Relaxed structures from a DFT study of Pt on Ga's site in InGaAs2 (P-4m2)

They can include metastable forms and reference structures, such as a clean host or a free molecule. Learned potentials proposed many of the starting structures, and made any amorphous part.

A periodic cell (As108Ga53In54Pt, net moment 1 μB), relaxed in HSE06:
216
Lattice="12.459 -12.459 0 12.459 12.459 0 0 0 17.7673" pbc="T T T"
In 4.17 -4.128 0.082
In 8.289 -4.128 0.082
In 4.177 -0.022 0.09
In 8.283 -0.022 0.09
As 12.456 -10.377 1.59
As 8.313 -6.269 1.586
As 12.462 -6.231 1.589
As 16.611 -6.218 1.589
As 12.473 -2.074 1.588
As 16.613 -2.075 1.59
As 20.764 -2.075 1.59
As 4.15 2.116 1.596
As 8.309 2.116 1.596
As 12.462 2.082 1.59
As 16.611 2.067 1.588
As 20.766 2.067 1.588
As 8.307 6.241 1.589
As 12.456 6.228 1.589
As 16.605 6.19 1.586
As 12.445 10.385 1.588
As 4.192 -2.082 1.747
As 8.268 -2.082 1.747
Ga 18.689 6.069 2.931
Ga 14.531 -10.373 2.958
Ga 10.386 -6.246 2.956
Ga 14.537 -6.229 2.958
Ga 18.689 -6.182 2.955
Ga 10.419 -2.08 2.985
Ga 14.543 -2.08 2.965
Ga 18.689 -2.079 2.961
Ga 22.834 -2.08 2.965
Ga 18.689 2.025 2.952
Ga 10.387 2.086 2.958
Ga 14.537 2.07 2.957
Ga 22.84 2.07 2.957
Ga 6.23 2.227 2.953
Ga 10.381 6.23 2.958
Ga 14.532 6.213 2.956
Ga 14.499 10.379 2.985
Pt 6.23 -2.077 3.139
As 6.23 -4.274 4.146
As 6.23 0.118 4.176
As 10.386 -8.316 4.33
As 14.533 -8.301 4.331
As 10.399 -4.168 4.325
As 14.535 -4.155 4.33
As 18.689 -4.132 4.337
As 2.063 0.01 4.326
As 10.396 0.01 4.326
As 14.535 -0.002 4.329
As 18.689 -0.023 4.335
As 22.843 -0.002 4.329
As 14.532 4.143 4.33
As 18.689 4.06 4.346
As 6.23 4.246 4.35
As 10.385 4.158 4.331
As 10.383 8.304 4.33
As 14.52 8.291 4.325
In 4.192 -4.155 5.84
In 8.268 -4.155 5.84
In 12.456 -12.45 5.931
In 12.459 -8.305 5.926
In 16.606 -8.292 5.929
In 12.463 -4.159 5.931
In 16.609 -4.149 5.928
In 4.188 0.017 5.851
In 8.272 0.017 5.851
In 12.462 0.009 5.931
In 16.609 0 5.926
In 20.768 0 5.926
In 16.606 4.142 5.925
In 20.772 4.142 5.925
In 8.313 4.167 5.929
In 12.459 4.154 5.926
In 8.309 8.31 5.928
In 12.455 8.3 5.931
As 4.176 -2.074 7.446
As 8.283 -2.074 7.446
As 12.46 -10.377 7.526
As 8.293 -6.216 7.488
As 12.459 -6.232 7.525
As 16.608 -6.221 7.528
As 12.454 -2.074 7.513
As 16.607 -2.074 7.523
As 20.77 -2.074 7.523
As 4.162 2.071 7.496
As 8.298 2.071 7.496
As 12.458 2.082 7.526
As 16.608 2.073 7.527
As 20.769 2.073 7.527
As 8.31 6.238 7.528
As 12.459 6.227 7.525
As 16.625 6.243 7.488
As 12.464 10.385 7.513
Ga 2.104 -2.079 8.845
Ga 6.23 -2.079 8.844
Ga 10.356 -2.079 8.845
Ga 10.385 -10.383 8.894
Ga 6.23 -6.228 8.871
Ga 10.371 -6.221 8.872
Ga 14.534 -6.232 8.896
Ga 14.528 -2.078 8.887
Ga 18.689 -2.078 8.885
Ga 2.088 2.069 8.876
Ga 6.23 2.073 8.873
Ga 10.371 2.069 8.876
Ga 14.533 2.076 8.894
Ga 18.689 2.075 8.889
Ga 6.23 6.226 8.89
Ga 10.385 6.226 8.896
Ga 14.548 6.238 8.872
Ga 10.39 10.381 8.887
As 6.23 -4.146 10.234
As 10.365 -4.143 10.236
As 2.095 -0.012 10.235
As 6.23 -0.01 10.233
As 10.365 -0.012 10.235
As 18.689 4.159 10.248
As 14.554 8.316 10.236
As 10.376 -8.298 10.252
As 14.539 -8.315 10.255
As 14.527 -4.152 10.257
As 18.689 -4.153 10.254
As 14.527 -0.003 10.257
As 18.689 -0.002 10.253
As 22.851 -0.003 10.257
As 6.23 4.145 10.251
As 10.38 4.144 10.255
As 14.542 4.161 10.252
As 10.392 8.307 10.257
In 12.458 -8.304 11.848
In 4.164 -4.143 11.843
In 8.296 -4.143 11.843
In 12.44 -4.144 11.838
In 16.609 -4.15 11.844
In 0.021 -0.007 11.837
In 4.164 -0.007 11.842
In 8.296 -0.007 11.842
In 12.439 -0.007 11.837
In 16.609 0.001 11.843
In 20.768 0.001 11.843
In 12.46 4.155 11.848
In 8.309 8.309 11.844
In 12.478 8.315 11.838
In 8.302 -8.294 11.85
In 4.156 4.147 11.851
In 8.303 4.147 11.851
In 16.616 4.164 11.85
As 12.477 -10.392 13.438
As 8.297 -6.216 13.446
As 12.443 -6.219 13.437
As 16.61 -6.228 13.435
As 12.439 -2.075 13.445
As 16.608 -2.074 13.439
As 20.769 -2.074 13.439
As 4.164 2.066 13.445
As 8.296 2.066 13.445
As 12.441 2.067 13.438
As 16.61 2.079 13.434
As 20.768 2.079 13.434
As 8.308 6.231 13.435
As 12.475 6.24 13.437
As 16.621 6.243 13.446
As 12.479 10.384 13.446
As 4.164 -2.074 13.451
As 8.296 -2.074 13.451
Ga 10.393 -10.391 14.792
Ga 6.23 -6.217 14.829
Ga 10.369 -6.219 14.817
Ga 14.527 -6.227 14.793
Ga 2.093 -2.079 14.826
Ga 6.23 -2.081 14.838
Ga 10.367 -2.079 14.826
Ga 14.526 -2.079 14.799
Ga 18.689 -2.079 14.803
Ga 2.095 2.062 14.819
Ga 6.23 2.06 14.83
Ga 10.365 2.062 14.819
Ga 14.526 2.068 14.792
Ga 18.689 2.073 14.799
Ga 6.23 6.228 14.801
Ga 10.391 6.232 14.793
Ga 14.549 6.24 14.817
Ga 10.393 10.38 14.799
As 10.39 -8.314 16.157
As 14.53 -8.303 16.16
As 14.529 -4.154 16.166
As 18.689 -4.154 16.17
As 6.23 -4.146 16.222
As 10.354 -4.146 16.207
As 2.108 -0.012 16.212
As 6.23 -0.013 16.222
As 10.351 -0.012 16.212
As 14.529 -0.003 16.166
As 18.689 -0.002 16.169
As 22.849 -0.003 16.166
As 14.528 4.145 16.157
As 18.689 4.147 16.169
As 6.23 4.155 16.171
As 10.388 4.156 16.16
As 10.389 8.305 16.166
As 14.564 8.313 16.207
In 16.601 4.133 17.745
In 20.777 4.133 17.745
In 12.459 -8.304 17.76
In 16.602 -8.288 17.75
In 12.455 -4.153 17.765
In 16.606 -4.148 17.759
In 0.004 0.005 17.765
In 12.456 0.005 17.765
In 16.607 -0.003 17.758
In 20.771 -0.003 17.758
In 8.316 4.171 17.75
In 12.459 4.155 17.76
In 8.312 8.311 17.759
In 12.463 8.306 17.765
